Relaxed structures from a DFT study of a free-standing (011) film of 4 cation layers cut from polar orthorhombic (Pca21) Hf0.5Zr0.5O2; polar axis c, Hf and Zr in alternate planes, bare

They can include metastable forms, forms that only their symmetry keeps from distorting, and reference structures, such as a clean host or a free molecule. Many lattices were held, and may come from another functional. Learned potentials proposed many of the starting structures, and made any amorphous part.

A film (4 Hf, 16 O and 4 Zr atoms), relaxed in r2SCAN+rVV10:
24
Lattice="5.2481 0 0 0.0182 7.1418 0 0 0 20.6" pbc="T T F"
O 0.079 1.266 6.991
O 3.712 5.049 7.644
O 2.905 2.343 7.681
Zr 4.755 3.08 7.737
O 0.933 4.831 7.841
Hf 5.134 6.612 7.803
O 1.328 7.083 9.206
Zr 2.421 5.21 9.261
O 3.919 7.017 9.294
Hf 2.601 1.634 9.497
O 4.493 2.694 9.651
O 1.745 3.36 10.015
O 3.833 5.018 10.877
O 1.273 5.446 11.244
Zr 5.011 6.93 11.284
O 3.287 1.04 11.385
Hf 0.077 3.584 11.505
O 0.73 1.56 11.69
Hf 2.71 5.204 12.747
O 3.83 3.282 12.882
Zr 2.337 1.711 12.978
O 4.516 6.159 12.967
O 1.366 3.621 13.134
O 2.1 6.983 13.609

A film (4 Hf, 16 O and 4 Zr atoms), relaxed in r2SCAN+rVV10:
24
Lattice="5.2481 0 0 0.0182 7.1418 0 0 0 19.6" pbc="T T F"
O 0.837 3.321 6.978
O 3.279 3.325 7.032
O 0.864 6.943 6.984
O 3.29 6.939 7.048
Hf 1.992 1.571 7.417
Zr 2 5.118 7.391
Hf 4.668 3.339 8.487
Zr 4.689 6.928 8.482
O 0.556 1.578 8.812
O 0.545 5.114 8.763
O 3.293 1.586 8.959
O 3.287 5.107 8.953
O 4.422 3.371 10.647
O 4.417 6.893 10.643
O 1.916 3.365 10.837
O 1.906 6.901 10.79
Zr 3.022 1.551 11.121
Hf 3.041 5.14 11.113
Zr 0.46 3.361 12.208
Hf 0.469 6.907 12.185
O 1.597 1.536 12.617
O 4.419 1.539 12.556
O 1.625 5.156 12.622
O 4.431 5.154 12.568
